Relaxed structures from a DFT study of these cases:
- an O vacancy with added 2 H near the interface of amorphous HfO2 on amorphous InGa3Zn2O8
- an O vacancy near the interface of amorphous HfO2 on amorphous InGa3Zn2O8

They can include metastable forms and reference structures, such as a clean host or a free molecule. Learned potentials proposed many of the starting structures, and made any amorphous part.

A periodic cell (Ga30H2Hf40In10O159Zn20, charge +4), relaxed in r2SCAN:
261
Lattice="11 0 0 0 11 0 0 0 25.96" pbc="T T T"
Ga 0.922 4.858 0.195
O 0.681 1.344 0.34
Ga 1.878 9.379 0.54
O 4.357 0.005 0.655
O 4.583 5.758 0.721
O 0.559 8.116 0.858
O 3.517 8.482 0.899
Zn 4.841 1.905 0.956
O 10.35 5.857 0.95
In 9.778 2.465 1.069
O 7.779 9.963 1.319
Zn 7.366 0.856 1.739
O 1.899 5.542 1.675
O 7.252 5.88 1.697
Zn 7.147 7.99 1.76
In 9.868 9.816 1.814
O 1.133 10.401 1.941
Zn 5.773 4.591 2.002
Ga 1.479 1.32 2.073
O 3.226 2.057 2.146
Ga 4.587 9.797 2.087
O 6.266 2.646 2.178
O 0.674 3.071 2.337
Ga 0.588 6.814 2.281
O 9.088 7.79 2.34
O 9.414 0.876 2.447
In 3.553 6.793 2.412
Ga 8.966 5.655 2.512
O 8.993 3.757 2.587
Zn 2.679 3.869 2.642
O 5.322 8.093 2.845
O 5.88 0.069 2.983
O 1.812 7.884 3.166
O 4.312 4.883 3.332
O 3.459 10.234 3.491
Zn 4.206 1.095 3.638
Zn 7.569 2.985 3.628
O 10.655 5.843 3.568
Ga 1.638 9.706 3.706
Ga 0.204 4.099 3.823
O 1.239 0.801 4.042
O 10.355 9.665 4.007
O 8.228 6.08 4.299
In 10.136 0.815 4.457
In 9.103 7.98 4.48
Ga 6.809 10.647 4.491
O 1.932 4.298 4.595
Ga 5.533 7.823 4.692
O 3.629 6.91 4.813
O 7.141 8.884 4.773
O 8.085 0.965 4.968
O 10.346 2.97 5.005
Ga 3.566 5.041 5.063
O 3.83 2.15 5.167
O 6.789 3.581 5.265
Ga 7.381 5.258 5.648
O 1.719 9.343 5.566
O 5.946 6.385 5.788
In 2.017 1.456 5.86
O 5.893 0.329 5.963
Ga 2.835 8.021 6.031
Zn 5.146 2.981 6.205
O 4.617 8.751 6.329
O 9.839 7.903 6.439
O 10.84 0.358 6.533
Zn 0.063 9.372 6.529
Ga 7.438 1.23 6.728
Ga 10.536 3.404 6.753
O 3.805 4.573 6.919
Ga 4.7 10.479 7.021
O 3.022 0.17 7.273
O 1.22 2.778 7.267
O 10.94 5.114 7.277
O 8.234 5.295 7.348
Zn 5.672 7.359 7.383
O 9.136 2.399 7.51
Zn 1.856 5.201 7.477
Ga 9.692 6.476 7.532
O 2.176 7.21 7.548
O 6.349 2.42 7.67
O 8.201 10.868 7.881
Ga 9.903 0.684 8.076
O 7.222 7.867 8.396
O 0.529 9.644 8.553
In 7.821 3.651 8.671
Ga 2.236 10.374 8.729
O 5.57 10.626 8.658
Ga 7.148 9.627 8.838
Ga 4.313 4.619 8.9
O 4.644 6.607 8.864
Zn 1.892 2.506 8.982
O 3.887 2.828 9.248
Zn 5.503 1.6 9.316
O 10.122 7.031 9.304
Ga 2.921 7.297 9.287
O 3.455 9.151 9.418
O 2.553 5.359 9.502
O 6.141 4.608 9.701
O 10.12 0.995 9.831
O 2.05 0.719 9.922
Ga 0.182 8.446 9.863
In 6.344 6.723 10.123
O 7.376 2.078 10.181
O 8.894 4.22 10.519
O 6.317 9.02 10.589
O 1.252 3.131 10.713
Ga 9.59 5.938 10.748
O 1.609 7.665 10.674
Ga 4.643 9.928 10.694
O 8.666 9.938 10.728
H 9.639 9.809 10.946
O 4.827 0.77 11.025
Ga 8.556 0.898 10.973
Zn 0.576 0.43 11.162
Ga 1.932 4.892 11.249
O 8.15 6.94 11.2
In 3.179 2.03 11.357
Zn 7.116 3.639 11.412
O 0.093 5.337 11.604
O 10.998 9.485 11.634
H 6.163 0.725 11.8
O 3.523 4.048 11.796
Ga 7.755 8.661 11.774
In 10.431 3.2 11.913
O 5.244 6.595 11.919
O 7.046 0.596 12.304
O 9.876 1.167 12.325
O 4.216 9.372 12.385
Ga 1.077 7.941 12.539
Ga 4.808 4.999 12.639
O 2.003 0.843 12.704
O 2.089 6.268 12.879
O 6.171 3.768 13.001
Zn 5.473 8.104 13.19
O 10.466 7.295 13.316
O 1.034 3.45 13.375
Zn 10.069 10.464 13.408
O 7.431 8.409 13.491
Zn 3.036 10.252 13.533
O 9.492 4.247 13.573
Hf 0.227 5.384 13.834
O 1.915 8.607 14.102
Hf 6.857 0.795 14.321
O 4.335 5.193 14.449
Hf 1.313 1.762 14.47
Zn 8.88 7.368 14.54
O 8.541 10.704 14.644
Hf 3.078 6.872 14.742
O 5.176 1.859 14.964
O 4.818 7.88 14.969
O 0.2 10.868 14.957
Hf 5.686 3.856 15.158
O 10.507 2.287 15.268
O 1.606 5.606 15.335
O 5.81 10.428 15.282
O 2.766 10.969 15.309
O 7.88 2.188 15.356
O 7.26 4.996 15.54
O 10.066 5.781 15.547
O 2.421 2.682 15.742
Hf 9.088 3.958 15.674
Hf 9.515 0.797 16.067
O 7.949 7.772 16.167
Hf 1.262 9.501 16.222
Hf 6.13 8.689 16.394
Hf 4.418 0.54 16.451
O 2.508 7.732 16.567
O 10.838 8.027 16.67
O 0.074 3.968 17.073
O 5.364 3.966 17.102
Hf 0.633 6.155 17.05
O 10.216 10.35 17.388
O 4.699 9.732 17.53
Hf 1.914 3.145 17.567
O 8.483 4.285 17.606
O 5.432 7.174 17.57
O 5.982 1.145 17.655
O 9.377 1.78 17.85
Hf 6.857 5.588 17.768
Hf 9.068 8.47 17.798
O 2.148 10.165 17.815
O 7.415 9.692 17.867
O 3.517 1.814 17.977
O 2.255 5.085 18
Hf 3.582 8.088 18.404
O 0.965 1.642 18.541
O 8.197 6.833 18.694
Hf 5.345 2.817 18.838
Hf 10.008 3.606 18.845
O 10.727 5.758 18.864
O 1.623 7.61 19.035
Hf 10.232 0.432 19.172
Hf 6.596 0.05 19.327
Hf 2.739 0.42 19.421
O 6.13 4.756 19.416
O 10.102 8.438 19.551
O 3.821 6.506 19.694
O 7.022 2.11 19.812
O 4.733 0.94 20.025
Hf 1.778 5.707 19.951
O 3.434 9.463 20.005
O 0.885 3.835 20.075
O 8.511 10.806 20.101
O 8.871 4.504 20.218
O 0.853 10.731 20.206
O 9.941 2.079 20.415
O 4.218 3.448 20.413
Hf 9.446 6.471 20.437
Hf 0.879 8.754 20.613
O 6.245 9.796 20.945
O 2.409 1.615 21.103
Hf 4.759 5.342 21.166
Hf 7.648 3.298 21.337
O 0.393 6.749 21.291
O 8.101 7.701 21.321
Hf 0.61 2.345 21.5
O 2.672 5.572 21.75
Hf 4.443 9.053 21.845
Hf 8.19 9.642 21.834
Hf 4.26 2.027 22.016
O 6.65 4.925 21.977
O 5.343 7.196 22.003
O 10.333 9.443 21.977
O 2.351 8.415 22.076
O 9.131 5.674 22.424
O 6.267 2.158 22.502
O 4.256 10.972 22.502
O 4.287 3.997 22.889
Hf 7.278 6.693 22.94
O 8.745 2.834 22.956
O 0.513 3.535 23.069
Hf 1.7 6.762 23.101
O 0.493 0.969 23.187
O 7.277 8.724 23.495
O 8.753 10.789 23.498
Hf 10.752 10.186 23.778
Hf 9.69 4.423 23.888
O 3.227 1.738 24.004
O 0.432 8.229 23.987
O 4.329 8.937 23.991
Hf 7.161 2.209 24.414
O 3.169 6.374 24.405
O 0.369 5.807 24.508
O 5.859 5.982 24.46
Hf 3.984 10.877 24.543
Hf 1.319 2.212 24.634
O 6.125 0.325 24.667
O 8.574 6.555 24.699
Hf 4.198 4.497 24.778
O 1.969 10.317 24.938
O 8.092 3.93 25.094
Hf 7.565 9.987 25.152
Hf 4.707 7.485 25.338
O 5.485 3.026 25.405
Hf 10.263 7.376 25.395
O 10.733 3.511 25.505
O 2.383 3.845 25.464
O 9.675 9.432 25.501
Zn 7.273 5.512 25.796
O 8.249 1.286 25.898
O 6.353 8.414 25.95

A periodic cell (Ga30H2Hf40In10O159Zn20, charge +4), relaxed in r2SCAN:
261
Lattice="11 0 0 0 11 0 0 0 25.96" pbc="T T T"
O 0.68 1.282 0.321
Ga 0.936 4.787 0.251
Ga 1.891 9.333 0.566
O 4.377 10.989 0.67
O 4.593 5.714 0.758
O 0.547 8.098 0.892
O 3.544 8.458 0.909
Zn 4.87 1.884 0.988
In 9.738 2.456 1.027
O 10.37 5.815 0.978
O 7.796 9.918 1.33
Zn 7.382 0.809 1.748
O 1.915 5.543 1.7
O 7.255 5.842 1.72
Zn 7.147 7.964 1.775
In 9.887 9.795 1.798
Ga 1.477 1.317 2.046
O 1.165 10.389 1.952
O 3.234 2.045 2.144
Zn 5.753 4.581 2.054
Ga 4.593 9.799 2.109
O 6.295 2.666 2.208
O 0.685 3.098 2.245
Ga 0.604 6.811 2.312
O 9.426 0.882 2.415
In 3.559 6.8 2.423
O 9.077 7.753 2.361
Zn 2.674 3.852 2.63
Ga 8.961 5.691 2.553
O 9.08 3.774 2.652
O 5.322 8.092 2.87
O 5.885 0.073 2.97
O 1.83 7.907 3.171
O 4.254 4.907 3.372
O 3.48 10.251 3.526
O 10.671 5.856 3.601
Zn 4.219 1.112 3.663
Zn 7.613 2.949 3.654
Ga 0.063 4.057 3.717
Ga 1.653 9.743 3.716
O 1.228 0.883 4.01
O 10.321 9.687 3.961
O 8.225 6.106 4.346
In 10.113 0.813 4.437
In 9.068 8.031 4.493
Ga 6.786 10.708 4.518
O 1.851 4.133 4.608
Ga 5.511 7.874 4.718
O 8.021 1.106 4.846
O 7.113 8.946 4.805
O 3.57 6.93 4.863
O 10.327 2.971 5.011
O 3.876 2.307 5.101
Ga 3.416 5.07 5.058
O 6.846 3.589 5.33
O 1.659 9.396 5.558
In 1.954 1.917 5.686
Ga 7.363 5.312 5.708
O 5.923 6.448 5.824
O 5.824 0.476 5.912
Ga 2.801 8.107 6.025
Zn 5.074 3.197 6.22
O 4.57 8.872 6.307
O 10.707 0.399 6.474
O 9.767 8.028 6.452
Ga 7.34 1.57 6.578
Zn 0.03 9.459 6.565
Ga 10.392 3.573 6.732
O 3.652 4.689 6.927
Ga 4.59 10.644 6.94
O 2.937 0.4 7.185
O 10.865 5.276 7.197
O 1.015 2.834 7.284
O 8.176 5.404 7.41
Zn 5.646 7.484 7.388
O 8.967 2.582 7.452
Zn 1.733 5.416 7.546
Ga 9.603 6.611 7.55
O 2.075 7.394 7.558
O 8.037 0.071 7.662
O 6.225 2.605 7.675
Ga 9.72 0.867 7.913
O 7.182 8.04 8.38
O 0.474 9.783 8.582
Ga 2.145 10.606 8.634
O 5.454 10.772 8.641
Ga 7.105 9.826 8.697
In 7.674 3.786 8.847
Ga 4.197 4.787 8.892
O 4.549 6.844 8.865
Zn 1.772 2.712 8.958
Zn 5.324 1.764 9.187
O 3.741 2.982 9.22
O 10.11 7.214 9.291
Ga 2.859 7.508 9.261
O 3.337 9.388 9.398
O 2.457 5.549 9.493
O 5.967 4.816 9.566
O 9.977 1.038 9.69
O 1.951 0.889 9.923
Ga 0.185 8.587 9.912
H 9.36 10.179 9.986
In 6.259 6.835 10.126
O 7.24 2.139 10.192
O 9.108 4.348 10.264
O 8.44 10.113 10.295
Ga 4.652 10.192 10.505
O 6.165 9.107 10.564
O 1.167 3.347 10.699
Ga 9.526 6.075 10.667
O 1.636 7.842 10.721
Zn 0.426 0.517 10.977
O 4.717 1.001 11.021
Ga 8.527 1.06 10.959
O 8.102 7.111 11.178
In 3.014 2.237 11.339
Ga 1.852 5.127 11.286
Ga 7.734 8.877 11.555
O 3.464 4.248 11.713
O 0 5.609 11.656
O 10.953 9.584 11.668
In 10.334 3.414 11.818
Zn 6.158 2.22 11.859
O 5.248 6.681 11.996
H 3.498 8.73 12.003
O 10.018 1.302 12.198
O 4.054 9.481 12.265
O 7.308 0.69 12.388
Ga 4.821 5.033 12.631
Ga 0.981 8.048 12.589
O 2.143 1.068 12.879
O 2.022 6.412 12.871
O 5.841 3.574 13.088
Zn 5.598 8.123 13.249
O 0.98 3.679 13.326
O 7.35 8.966 13.288
Zn 10.362 10.669 13.358
O 9.373 4.341 13.49
O 10.416 7.495 13.505
Zn 2.923 10.425 13.653
Hf 0.076 5.53 13.897
O 1.946 8.7 14.073
Hf 7.097 0.444 14.342
O 4.204 5.2 14.417
Zn 8.892 8.24 14.425
Hf 1.352 2.117 14.48
Hf 3.07 6.913 14.731
O 8.908 10.441 14.693
O 0.469 0.085 14.982
O 5.361 1.62 14.966
O 4.883 7.83 14.958
O 10.517 2.45 15.242
Hf 5.278 3.669 15.217
O 1.591 5.642 15.281
O 8.07 1.859 15.351
O 5.992 10.203 15.395
Hf 8.846 3.897 15.456
O 6.968 4.695 15.535
O 2.989 10.671 15.544
O 10.101 5.499 15.684
O 2.677 2.775 15.752
O 8.025 7.78 16.038
Hf 9.745 0.808 16.061
Hf 1.327 9.477 16.317
Hf 4.623 0.369 16.498
Hf 6.185 8.497 16.527
O 2.585 7.694 16.579
O 10.927 7.884 16.668
Hf 0.7 5.992 17.067
O 0.354 3.8 17.209
O 5.214 3.778 17.206
O 10.384 10.243 17.35
O 8.54 4.113 17.496
O 5.469 6.939 17.58
O 6.143 1.008 17.727
Hf 2.133 3.075 17.7
O 4.82 9.591 17.681
Hf 6.866 5.35 17.787
Hf 9.169 8.305 17.769
O 9.518 1.648 17.871
O 3.636 1.588 17.978
O 2.385 5.064 18.028
O 7.508 9.499 17.951
O 2.197 9.918 17.976
O 1.137 1.469 18.544
Hf 3.602 7.98 18.457
O 8.248 6.669 18.596
Hf 10.088 3.486 18.787
Hf 5.416 2.623 18.915
O 10.784 5.642 18.884
O 1.674 7.497 19.096
Hf 10.331 0.294 19.185
Hf 6.694 10.89 19.374
Hf 2.81 0.284 19.459
O 6.256 4.538 19.462
O 10.146 8.326 19.549
O 3.886 6.404 19.759
O 7.116 1.955 19.884
O 1.021 3.7 20.033
Hf 1.829 5.605 19.984
O 4.808 0.83 20.079
O 3.504 9.335 20.081
O 8.608 10.683 20.128
O 8.941 4.381 20.181
O 0.91 10.623 20.279
O 10.053 1.968 20.386
O 4.239 3.351 20.427
Hf 9.482 6.353 20.424
Hf 0.924 8.643 20.652
O 6.31 9.693 21.014
O 2.471 1.5 21.13
Hf 4.772 5.238 21.227
Hf 7.69 3.238 21.333
O 0.417 6.637 21.316
O 8.134 7.592 21.308
Hf 0.68 2.253 21.499
O 2.7 5.475 21.796
Hf 4.494 8.961 21.891
Hf 8.263 9.533 21.86
Hf 4.299 1.931 22.049
O 6.67 4.841 22.004
O 10.384 9.323 22.015
O 5.378 7.099 22.055
O 2.378 8.318 22.123
O 9.152 5.561 22.397
O 6.295 2.097 22.519
O 4.29 10.887 22.535
O 4.31 3.914 22.923
Hf 7.315 6.604 22.945
O 8.758 2.774 22.976
O 0.538 3.468 23.06
Hf 1.723 6.672 23.138
O 0.532 0.897 23.195
O 7.352 8.623 23.523
O 8.802 10.71 23.506
Hf 10.803 10.112 23.801
Hf 9.716 4.358 23.899
O 3.255 1.67 24.027
O 0.474 8.152 24.033
O 4.36 8.865 24.028
Hf 7.174 2.144 24.418
O 3.209 6.303 24.427
O 0.396 5.735 24.54
O 5.901 5.9 24.5
Hf 1.341 2.161 24.636
Hf 4.002 10.807 24.57
O 6.149 0.257 24.665
O 8.628 6.417 24.689
Hf 4.22 4.432 24.807
O 1.985 10.248 24.951
O 8.16 3.82 25.174
Hf 7.597 9.931 25.158
O 5.519 2.969 25.422
Hf 10.282 7.303 25.416
Hf 4.747 7.413 25.363
O 10.768 3.457 25.501
O 2.408 3.785 25.505
O 9.695 9.366 25.514
Zn 7.313 5.415 25.826
O 8.255 1.199 25.898
O 6.388 8.356 25.957

A periodic cell (Ga30H2Hf40In10O159Zn20, charge +4), relaxed in r2SCAN:
261
Lattice="11 0 0 0 11 0 0 0 25.96" pbc="T T T"
O 6.374 8.353 0
O 0.689 1.299 0.321
Ga 1.902 9.324 0.563
Ga 0.984 4.474 0.656
O 4.401 10.983 0.67
O 4.597 5.696 0.783
In 9.584 2.491 0.933
O 10.545 5.759 0.94
O 0.525 8.122 0.909
O 3.544 8.44 0.913
Zn 4.889 1.873 1.011
O 7.846 9.844 1.34
O 7.28 5.864 1.718
Zn 7.403 0.72 1.762
Zn 7.174 7.937 1.771
In 9.941 9.755 1.768
O 2.004 5.519 1.88
O 1.197 10.406 1.937
Ga 1.479 1.354 2.022
Zn 5.772 4.619 2.076
Ga 4.605 9.787 2.102
O 3.247 2.053 2.164
O 6.245 2.702 2.205
O 0.721 3.212 2.194
O 9.444 0.887 2.335
Ga 0.628 6.813 2.309
O 9.121 7.696 2.391
In 3.581 6.817 2.484
O 8.995 3.766 2.561
Ga 8.944 5.659 2.642
Zn 2.92 3.811 2.883
O 5.34 8.109 2.879
O 5.897 0.075 2.969
O 1.817 7.925 3.188
O 4.393 5 3.519
O 3.485 10.208 3.527
Zn 7.589 2.947 3.612
O 10.668 5.859 3.589
Zn 4.169 1.05 3.698
Ga 1.633 9.743 3.702
Ga 0.28 4.145 3.777
O 10.346 9.723 3.945
O 1.223 0.957 3.954
In 10.127 0.884 4.355
O 8.238 6.082 4.413
In 9.08 8.047 4.492
Ga 6.813 10.748 4.527
O 1.967 4.279 4.64
Ga 5.501 7.959 4.743
O 8.052 1.156 4.764
O 7.13 8.988 4.806
O 3.564 7.063 4.917
O 10.38 3.069 4.957
O 3.762 2.208 5.131
Ga 3.49 5.226 5.202
O 6.847 3.534 5.34
O 1.669 9.502 5.573
Ga 7.263 5.296 5.71
In 1.883 1.721 5.826
O 5.919 6.538 5.824
O 5.872 0.535 5.919
Ga 2.829 8.239 6.094
Zn 5.011 3.106 6.212
O 10.856 0.544 6.42
O 4.624 8.925 6.384
Ga 7.396 1.726 6.494
O 9.72 8.155 6.462
Zn 0.022 9.548 6.571
Ga 10.389 3.731 6.67
O 3.98 4.672 6.903
Ga 4.72 10.679 7.029
O 10.512 5.457 7.243
O 3.036 0.401 7.278
O 0.972 2.943 7.269
O 8.957 2.709 7.354
O 8.198 0.17 7.483
O 7.885 5.511 7.48
Zn 5.753 7.503 7.46
O 2.072 7.568 7.639
O 6.221 2.595 7.683
Ga 9.116 6.918 7.653
Ga 9.814 1.037 7.851
Zn 1.117 5.911 8.002
O 7.412 8.101 8.294
O 0.46 9.92 8.584
Ga 7.419 9.923 8.586
Ga 2.175 10.633 8.699
O 5.667 10.708 8.686
In 7.628 3.816 8.846
Ga 4.165 4.823 8.8
Zn 1.742 2.819 8.935
O 4.569 6.887 8.893
Zn 5.348 1.815 9.21
O 3.701 3.028 9.223
O 10.104 7.3 9.284
Ga 2.888 7.605 9.333
O 3.398 9.45 9.428
O 2.389 5.642 9.502
O 9.97 1.331 9.618
O 5.885 4.782 9.654
O 1.927 0.945 9.942
Ga 0.032 8.781 9.94
O 7.249 2.166 10.201
O 9.049 4.429 10.236
O 8.44 10.138 10.211
In 6.19 6.752 10.279
Ga 4.765 10.207 10.476
Ga 9.495 6.145 10.647
O 1.13 3.392 10.681
O 1.546 7.981 10.68
O 6.031 8.894 10.74
Zn 0.312 0.579 10.836
Ga 8.516 0.954 10.842
O 4.736 1.019 10.967
O 8.073 7.156 11.188
In 3.017 2.248 11.302
Ga 1.804 5.122 11.303
Ga 7.748 8.98 11.465
O 10.948 5.631 11.626
In 10.253 3.415 11.722
O 10.931 9.669 11.704
O 3.403 4.254 11.755
Zn 6.204 2.237 11.867
H 3.384 8.889 11.953
O 9.986 1.319 12.14
O 5.181 6.645 12.118
O 3.982 9.583 12.271
O 7.304 0.692 12.367
Ga 0.927 8.088 12.542
Ga 4.774 4.987 12.681
O 1.975 6.444 12.816
O 2.2 1.203 12.962
O 5.726 3.502 13.146
Zn 5.544 8.297 13.056
O 7.335 9.071 13.236
O 0.922 3.749 13.281
Zn 10.449 10.785 13.336
O 9.287 4.33 13.435
O 10.365 7.507 13.458
Zn 2.817 10.504 13.646
Hf 10.943 5.543 13.847
O 1.874 8.708 14.055
Hf 7.144 0.364 14.304
Zn 8.859 8.322 14.346
Hf 1.369 2.271 14.492
O 4.203 5.254 14.479
O 9.005 10.434 14.649
Hf 2.953 6.835 14.652
O 4.735 8.071 14.853
O 0.595 0.148 15.014
O 5.389 1.551 14.997
H 4.309 8.94 15.052
O 10.488 2.459 15.182
O 1.512 5.598 15.203
O 8.092 1.786 15.331
Hf 5.146 3.585 15.265
Hf 8.765 3.841 15.393
O 6.882 4.603 15.549
O 6.101 10.151 15.476
O 3.187 10.408 15.521
O 10.043 5.431 15.669
O 2.795 2.821 15.755
Hf 9.803 0.793 16.035
O 8.093 7.818 16.006
Hf 1.359 9.424 16.287
Hf 4.687 0.338 16.534
O 2.604 7.632 16.527
O 10.982 7.817 16.655
Hf 6.328 8.526 16.683
Hf 0.691 5.897 17.033
O 0.405 3.71 17.166
O 5.195 3.719 17.251
O 10.406 10.185 17.318
O 8.539 4.037 17.453
O 5.497 6.891 17.494
O 4.859 9.553 17.732
O 6.194 0.953 17.768
Hf 2.164 3.033 17.778
Hf 6.865 5.277 17.762
Hf 9.258 8.237 17.751
O 9.533 1.586 17.853
O 2.236 9.857 17.946
O 3.663 1.527 17.977
O 2.385 5.053 17.984
O 7.57 9.433 18.039
Hf 3.602 7.931 18.428
O 1.164 1.379 18.503
O 8.263 6.615 18.541
Hf 10.089 3.425 18.74
O 10.785 5.585 18.846
Hf 5.448 2.579 18.951
O 1.687 7.469 19.093
Hf 10.358 0.235 19.166
Hf 6.734 10.879 19.449
Hf 2.844 0.207 19.456
O 6.283 4.496 19.463
O 10.152 8.279 19.549
O 3.901 6.354 19.72
O 7.152 1.93 19.924
O 1.102 3.623 19.932
Hf 1.833 5.573 19.958
O 4.838 0.793 20.093
O 8.957 4.319 20.129
O 3.539 9.285 20.067
O 8.656 10.653 20.17
O 10.103 1.928 20.344
O 0.929 10.561 20.266
O 4.239 3.317 20.422
Hf 9.473 6.292 20.409
Hf 0.929 8.588 20.667
O 2.492 1.447 21.098
O 6.34 9.666 21.058
Hf 4.753 5.207 21.232
O 0.405 6.57 21.286
O 8.148 7.533 21.308
Hf 7.708 3.25 21.364
Hf 0.707 2.193 21.482
O 2.699 5.435 21.764
Hf 4.493 8.924 21.902
Hf 8.299 9.477 21.883
O 6.624 4.798 22.023
Hf 4.296 1.904 22.063
O 5.376 7.063 22.057
O 2.392 8.264 22.089
O 10.419 9.228 22.052
O 9.076 5.439 22.344
O 6.284 2.075 22.511
O 4.271 10.853 22.529
O 4.28 3.889 22.935
O 8.736 2.732 23.003
O 0.543 3.411 23.024
Hf 7.313 6.552 22.951
Hf 1.732 6.616 23.144
O 0.551 0.852 23.174
O 7.386 8.56 23.535
O 8.832 10.664 23.498
Hf 10.848 10.061 23.821
Hf 9.744 4.336 23.909
O 3.266 1.653 24.017
O 4.348 8.829 24.033
O 0.623 8.155 24.107
O 0.291 5.721 24.299
Hf 7.151 2.086 24.406
O 3.225 6.254 24.424
O 5.922 5.859 24.527
O 6.155 0.199 24.616
Hf 1.347 2.141 24.622
Hf 4.018 10.78 24.569
O 8.665 6.329 24.681
Hf 4.206 4.395 24.831
O 1.998 10.274 24.966
Hf 7.623 9.886 25.157
O 8.219 3.718 25.27
O 5.527 2.93 25.399
Hf 10.369 7.198 25.383
Hf 4.75 7.376 25.382
O 10.804 3.446 25.495
O 9.704 9.286 25.475
O 2.413 3.74 25.572
Zn 7.346 5.346 25.84
O 8.204 1.095 25.881
